Relaxed structures: Fm-3m Au(110) on Ibam Ba2ZnSb2(011)

9 cells of Au(110) on 2 of Ba2ZnSb2(011), with [1-11] along [100]; the film is strained by +4.5% and +1.2% in the plane and −3.0% along its normal. The learned potential PET-MAD placed the film on the substrate, for up to three pairs of terminations. DFT then relaxed up to 6 Å on each side of the interface, with the rest of the substrate held and the rest of the film rigid, and the same atoms of each slab alone.

The interface (Au72Ba32Sb32Zn16), relaxed in r2SCAN+rVV10:
152
Lattice="7.2047 0 0 0 15.7941 0 0 0 48" pbc="T T F"
Sb 5.689 2.037 6.664
Sb 2.087 9.934 6.664
Ba 2.033 1.738 6.843
Ba 5.635 9.636 6.843
Zn 6.7 4.195 7.56
Zn 3.098 12.092 7.56
Ba 2.128 6.86 8.231
Ba 5.73 14.757 8.231
Sb 5.758 6.5 8.391
Sb 2.156 14.397 8.391
Sb 1.433 3.697 9.65
Sb 5.036 11.594 9.65
Ba 4.929 3.244 10.023
Ba 1.327 11.141 10.023
Zn 7.175 5.801 10.621
Zn 3.573 13.698 10.621
Ba 1.455 0.457 11.334
Ba 5.057 8.354 11.334
Sb 5.082 0.078 11.501
Sb 1.48 7.976 11.501
Sb 5.725 5.166 12.883
Sb 2.123 13.063 12.883
Ba 2.139 4.831 13.047
Ba 5.741 12.728 13.047
Zn 0 7.339 13.755
Zn 3.602 15.236 13.755
Ba 5.741 1.951 14.463
Ba 2.139 9.848 14.463
Sb 2.123 1.616 14.628
Sb 5.725 9.513 14.628
Sb 1.48 6.703 16.009
Sb 5.082 14.6 16.009
Ba 5.066 6.368 16.174
Ba 1.464 14.265 16.174
Zn 3.602 0.98 16.882
Zn 0 8.877 16.882
Ba 1.464 3.488 17.59
Ba 5.066 11.385 17.59
Sb 5.082 3.153 17.755
Sb 1.48 11.05 17.755
Sb 2.123 0.343 19.136
Sb 5.725 8.24 19.136
Ba 5.741 0.008 19.301
Ba 2.139 7.905 19.301
Zn 3.602 2.517 20.009
Zn 0 10.414 20.009
Ba 5.741 5.025 20.717
Ba 2.139 12.922 20.717
Sb 2.123 4.69 20.881
Sb 5.725 12.587 20.881
Sb 5.082 1.881 22.263
Sb 1.48 9.778 22.263
Ba 1.464 1.545 22.428
Ba 5.066 9.442 22.428
Zn 3.602 4.054 23.136
Zn 0 11.951 23.136
Ba 1.464 6.563 23.843
Ba 5.066 14.46 23.843
Sb 5.082 6.227 24.008
Sb 1.48 14.124 24.008
Sb 5.834 11.366 25.436
Sb 2.231 3.467 25.515
Ba 5.826 3.238 25.595
Ba 2.237 11.09 25.571
Zn 3.456 5.7 26.34
Zn 7.123 13.55 26.393
Ba 2.089 0.215 26.7
Ba 5.665 8.114 26.823
Sb 5.732 0.062 26.896
Sb 2.027 7.854 26.947
Sb 1.724 13.154 28.577
Sb 5.071 5.252 28.976
Ba 1.471 5.152 29.133
Ba 5.316 13.379 29.279
Sb 0.501 1.676 29.46
Ba 4.249 1.838 29.52
Sb 5.061 9.997 29.476
Ba 1.398 9.903 29.607
Zn 1.643 15.213 30.327
Zn 4.559 7.463 30.382
Au 1.327 12.878 31.417
Au 6.445 0.31 31.451
Au 4.113 4.441 31.513
Au 6.527 6.031 31.538
Au 1.8 2.664 31.616
Au 1.724 7.493 31.626
Au 6.219 11.139 31.663
Au 3.876 14.99 31.665
Au 3.779 9.523 31.789
Au 6.484 3.386 32.85
Au 4.163 1.792 32.938
Au 6.5 8.562 32.921
Au 3.786 12.217 32.85
Au 6.214 13.768 32.908
Au 1.624 5.08 32.997
Au 4.1 6.923 32.999
Au 1.474 10.463 33.02
Au 1.595 15.783 32.992
Au 6.401 0.748 34.332
Au 1.502 13.152 34.284
Au 1.623 2.518 34.425
Au 4.039 4.314 34.355
Au 6.453 6.013 34.402
Au 1.635 7.828 34.44
Au 6.322 11.306 34.418
Au 3.978 14.817 34.438
Au 3.963 9.575 34.486
Au 6.391 3.395 35.742
Au 6.399 8.694 35.745
Au 3.943 12.225 35.736
Au 4.015 1.651 35.768
Au 1.614 5.173 35.784
Au 4.023 6.903 35.778
Au 1.567 10.487 35.808
Au 6.391 13.946 35.767
Au 1.574 15.701 35.775
Au 6.396 0.792 37.205
Au 1.593 2.547 37.205
Au 3.995 4.302 37.205
Au 6.396 6.056 37.205
Au 1.593 7.811 37.205
Au 3.995 9.566 37.205
Au 6.396 11.321 37.205
Au 1.593 13.076 37.205
Au 3.995 14.831 37.205
Au 3.994 1.671 38.545
Au 6.396 3.425 38.545
Au 1.593 5.18 38.545
Au 3.994 6.935 38.545
Au 6.396 8.69 38.545
Au 1.593 10.445 38.545
Au 3.994 12.2 38.545
Au 6.396 13.955 38.545
Au 1.593 15.71 38.545
Au 6.397 0.797 40.147
Au 1.594 2.552 40.147
Au 3.996 4.307 40.147
Au 6.397 6.062 40.147
Au 1.594 7.817 40.147
Au 3.996 9.572 40.147
Au 6.397 11.327 40.147
Au 1.594 13.082 40.147
Au 3.996 14.836 40.147
Au 3.998 1.676 41.288
Au 6.4 3.431 41.288
Au 1.597 5.186 41.288
Au 3.998 6.941 41.288
Au 6.4 8.695 41.288
Au 1.597 10.45 41.288
Au 3.998 12.205 41.288
Au 6.4 13.96 41.288
Au 1.597 15.715 41.288

The strained slab of Fm-3m Au(110) alone (Au72), relaxed in r2SCAN+rVV10:
72
Lattice="7.2047 0 0 0 15.7941 0 0 0 23.04" pbc="T T F"
Au 6.391 0.736 6.755
Au 1.59 2.49 6.755
Au 3.995 4.243 6.755
Au 6.4 5.999 6.755
Au 1.595 7.756 6.755
Au 3.991 9.512 6.756
Au 6.386 11.265 6.756
Au 1.584 13.021 6.755
Au 3.985 14.775 6.755
Au 3.991 1.618 7.907
Au 6.395 3.373 7.909
Au 1.595 5.129 7.908
Au 3.997 6.883 7.903
Au 6.395 8.637 7.905
Au 1.587 10.393 7.905
Au 3.986 12.149 7.909
Au 6.388 13.902 7.905
Au 1.587 15.658 7.91
Au 6.396 0.77 9.493
Au 1.593 2.525 9.493
Au 3.995 4.279 9.493
Au 6.395 6.035 9.493
Au 1.593 7.788 9.493
Au 3.994 9.542 9.493
Au 6.395 11.299 9.493
Au 1.591 13.054 9.493
Au 3.994 14.809 9.493
Au 3.995 1.653 10.796
Au 6.396 3.409 10.796
Au 1.593 5.163 10.796
Au 3.994 6.918 10.795
Au 6.397 8.673 10.796
Au 1.593 10.428 10.795
Au 3.994 12.183 10.796
Au 6.396 13.938 10.796
Au 1.593 15.693 10.796
Au 6.398 0.781 12.247
Au 1.595 2.536 12.247
Au 3.996 4.291 12.247
Au 6.398 6.046 12.247
Au 1.595 7.801 12.247
Au 3.996 9.556 12.247
Au 6.398 11.311 12.247
Au 1.595 13.066 12.247
Au 3.996 14.821 12.247
Au 3.996 1.66 13.587
Au 6.397 3.415 13.587
Au 1.594 5.17 13.587
Au 3.996 6.925 13.587
Au 6.397 8.68 13.587
Au 1.594 10.435 13.587
Au 3.996 12.19 13.587
Au 6.397 13.944 13.587
Au 1.594 15.699 13.587
Au 6.399 0.787 15.189
Au 1.596 2.542 15.189
Au 3.997 4.297 15.189
Au 6.399 6.052 15.189
Au 1.596 7.806 15.189
Au 3.997 9.561 15.189
Au 6.399 11.316 15.189
Au 1.596 13.071 15.189
Au 3.997 14.826 15.189
Au 4 1.665 16.33
Au 6.401 3.42 16.33
Au 1.598 5.175 16.33
Au 4 6.93 16.33
Au 6.401 8.685 16.33
Au 1.598 10.44 16.33
Au 4 12.195 16.33
Au 6.401 13.95 16.33
Au 1.598 15.705 16.33
